Relaxed point defects in Mg2TeSe (R3m)

Each is one defect in a periodic cell, named by the atoms that it adds and removes. Nearby atoms may have rearranged, and its site needn't be the most stable one. Unless it was free, the lattice is the bulk crystal's, which may come from another functional.

Cu in place of one Mg atom (CuMg23Se12Te12, charge +1), relaxed in HSE06:
48
Lattice="-8.7358 2.5218 -7.1566 -2.1839 -8.8263 -7.1566 -10.9197 1.2609 7.1566" pbc="T T T"
Se -10.925 -6.307 -11.787
Mg -10.957 -3.811 -11.004
Te -4.125 -7.521 -8.184
Te -15.428 -3.772 -8.205
Te -6.616 -3.817 -8.209
Te -10.939 -3.686 -8.21
Te -8.575 0.195 -8.184
Mg -8.818 -5.087 -7.156
Mg -13.158 -5.003 -7.182
Mg -17.581 -5.132 -7.096
Mg -4.419 -4.997 -7.108
Mg -15.272 -1.25 -7.129
Mg -6.538 -1.325 -7.106
Mg -10.854 -1.17 -7.1
Cu -8.81 2.484 -7.058
Se -8.801 -5.081 -4.578
Se -13.131 -5.023 -4.614
Se -4.406 -5.044 -4.554
Se -15.291 -1.262 -4.574
Se -6.571 -1.292 -4.552
Se -10.909 -1.247 -4.557
Se -13.088 2.526 -4.557
Se -17.495 -5.061 -4.548
Se -19.682 -1.273 -4.549
Mg -10.994 -6.349 -3.934
Mg -15.279 -6.302 -3.848
Mg -6.595 -6.303 -3.84
Mg -8.757 -2.559 -3.84
Mg -17.477 -2.525 -3.837
Mg -13.102 -2.512 -3.848
Mg -4.369 -2.522 -3.843
Mg -6.596 1.244 -3.848
Mg -15.277 1.256 -3.845
Mg -10.893 1.278 -3.826
Te -11.19 -6.466 -1.068
Te -13.146 -2.521 -1.06
Te -4.316 -2.487 -1.053
Te -15.303 1.219 -1.056
Te -6.483 1.202 -1.055
Te -8.8 -2.65 -1.048
Te -10.888 1.279 -1.045
Mg -8.727 -0.068 -0.028
Mg -13.075 0.012 0.018
Mg -11.052 -3.839 0.059
Mg -4.264 0.019 0.056
Se -8.731 -0.036 2.541
Se -13.101 0 2.587
Mg -10.912 -1.255 3.307

Cu in place of one Mg atom (CuMg23Se12Te12, atomic moments summing to 0.7 μB), relaxed in HSE06:
48
Lattice="-8.7358 2.5218 -7.1566 -2.1839 -8.8263 -7.1566 -10.9197 1.2609 7.1566" pbc="T T T"
Se -10.913 -6.3 -11.802
Mg -10.937 -3.814 -11.01
Te -4.196 -7.559 -8.172
Te -15.367 -3.784 -8.201
Te -6.587 -3.797 -8.2
Te -10.93 -3.719 -8.215
Te -8.641 0.153 -8.175
Mg -8.786 -5.066 -7.153
Mg -13.123 -5.01 -7.167
Mg -17.543 -5.089 -7.123
Mg -4.387 -5.035 -7.14
Mg -15.277 -1.252 -7.146
Mg -6.551 -1.275 -7.138
Mg -10.849 -1.182 -7.149
Cu -8.773 2.503 -7.101
Se -17.477 -5.055 -4.56
Se -8.774 -5.064 -4.573
Se -13.113 -5.032 -4.595
Se -4.385 -5.039 -4.57
Se -19.668 -1.265 -4.564
Se -15.289 -1.263 -4.578
Se -6.557 -1.275 -4.569
Se -10.91 -1.247 -4.582
Se -13.09 2.528 -4.581
Mg -10.882 1.286 -3.853
Mg -6.587 1.265 -3.851
Mg -15.277 -6.301 -3.799
Mg -10.961 -6.332 -3.848
Mg -6.569 -6.302 -3.835
Mg -17.478 -2.527 -3.828
Mg -13.094 -2.512 -3.839
Mg -8.745 -2.534 -3.834
Mg -4.362 -2.517 -3.833
Mg -15.273 1.262 -3.838
Te -13.121 -2.506 -1.053
Te -15.275 1.233 -1.051
Te -6.512 1.229 -1.056
Te -10.885 1.284 -1.06
Te -11.093 -6.419 -1.031
Te -8.784 -2.594 -1.044
Te -4.345 -2.501 -1.046
Mg -10.999 -3.839 0.03
Mg -13.063 0.017 0.016
Mg -8.722 -0.037 -0.013
Mg -4.274 0.035 0.008
Se -13.092 0.004 2.586
Se -8.729 -0.02 2.559
Mg -10.91 -1.259 3.352

Cu in place of one Mg atom (CuMg23Se12Te12, charge -1), relaxed in HSE06:
48
Lattice="-8.7358 2.5218 -7.1566 -2.1839 -8.8263 -7.1566 -10.9197 1.2609 7.1566" pbc="T T T"
Cu -10.917 -6.304 -14.262
Se -10.918 -6.305 -11.806
Mg -10.918 -3.837 -11.034
Te -4.25 -7.633 -8.162
Te -15.3 -3.793 -8.208
Te -10.925 -3.766 -8.227
Te -6.55 -3.779 -8.199
Te -8.736 0.135 -8.164
Mg -4.369 -5.108 -7.176
Mg -17.529 -5.02 -7.159
Mg -13.096 -5.043 -7.151
Mg -8.75 -5.047 -7.161
Mg -10.866 -1.223 -7.181
Mg -6.608 -1.225 -7.175
Se -17.467 -5.051 -4.579
Se -13.102 -5.05 -4.581
Se -8.744 -5.048 -4.584
Se -4.369 -5.044 -4.592
Se -19.658 -1.258 -4.581
Se -15.294 -1.265 -4.581
Se -10.924 -1.261 -4.596
Se -6.553 -1.26 -4.591
Se -13.106 2.521 -4.597
Mg -10.872 1.29 -3.888
Mg -6.596 1.29 -3.875
Mg -15.289 -6.306 -3.758
Mg -10.923 -6.311 -3.752
Mg -6.548 -6.305 -3.842
Mg -17.488 -2.534 -3.827
Mg -13.099 -2.528 -3.832
Mg -8.737 -2.518 -3.843
Mg -4.367 -2.521 -3.841
Mg -15.288 1.267 -3.831
Te -8.756 -2.526 -1.053
Te -4.373 -2.519 -1.052
Te -10.915 1.265 -1.078
Te -6.545 1.254 -1.069
Te -11.023 -6.37 -1.001
Te -13.106 -2.519 -1.047
Te -15.287 1.26 -1.046
Mg -10.933 -3.849 -0.006
Mg -6.558 -3.783 0.001
Mg -13.093 0.006 0.012
Mg -8.733 0.006 0.005
Mg -4.312 0.036 -0.025
Se -13.099 0 2.58
Se -8.739 -0.001 2.575
Mg -10.92 -1.268 3.398
